Tetragonal Zr2GeSb3 from first principles

Zr2GeSb3 was modelled from Hf2GeAs3 (P-4m2; itself a constructed crystal) by replacing Hf by Zr, then replacing As by Sb.

The geometry is from r2SCAN (our DFT code, 500 eV cutoff) under symmetry constraints. Single-point runs followed with the hybrid HSE06 (our DFT code). Values from PBEsol (our DFT code) and the machine-learned potential PET-MAD-S 1.6 follow a separate relaxation.

Computing times, on virtual CPUs of a shared AMD EPYC server
Method | k-points | One run
r2SCAN (our DFT code) | 10×10×5 | 69 s on 1 CPU
r2SCAN (GPAW) | 10×10×5 | not given
PBEsol (our DFT code) | 10×10×5 | 45 s on 1 CPU
TASK (VASP) | 10×10×5 | not given
rSCAN (GPAW) | 10×10×5 | not given
HSE06 (our DFT code) | 8×8×4 | 85 s on 4 CPUs
N12-SX (VASP) | 8×8×4 | not given
PET-MAD-S 1.6 | n/a | under 1 s on 1 CPU
One run is the wall time to compute the 6-atom cell from scratch, at fixed geometry with those k-points, plus any analysis of its bands, orbitals and charges, which differs between methods. N12-SX (VASP) takes its exact exchange from every second k-point along each axis.

HSE06 tends to make a metal's bands too wide and its moments too large, so a GGA is often nearer to measurement. The density of states is a broadened average over interpolated bands, and can be 20% or more from the value at the Fermi level itself.

data_Zr2GeSb3
_symmetry_space_group_name_H-M 'P-4m2'
_symmetry_Int_Tables_number 115
_cell_length_a 3.954
_cell_length_b 3.954
_cell_length_c 8.712
_cell_angle_alpha 90
_cell_angle_beta 90
_cell_angle_gamma 90
loop_
_atom_site_label
_atom_site_fract_x
_atom_site_fract_y
_atom_site_fract_z
Ge1 0 0 0
Sb1 0.5 0.5 0
Sb2 0.5 0 0.3855
Zr1 0 0.5 0.2572

Property | r2SCAN | HSE06 | PBEsol | PET-MAD-S 1.6
Formation energy (eV/atom) | −0.649 | n/a | −0.657 | −0.638
Volume per atom (Å³) | 22.70 | n/a | 21.99 | 22.77
Bulk modulus (GPa) | n/a | n/a | 101 | 85
Density of states at E_F (states/eV per atom) | 0.33 | 0.26 | 0.35 | n/a
Shear modulus (GPa) | n/a | n/a | 61 | 53
Debye temperature from elasticity (K) | n/a | n/a | 331 | 310
Highest phonon at Γ (cm⁻¹) | n/a | n/a | 215 | 195

It has no band gap in r2SCAN, and the states at the Fermi level are mainly Zr d and Sb p. It has none in HSE06 or N12-SX either.

At 0 K, PBEsol finds no imaginary vibration at the zone centre.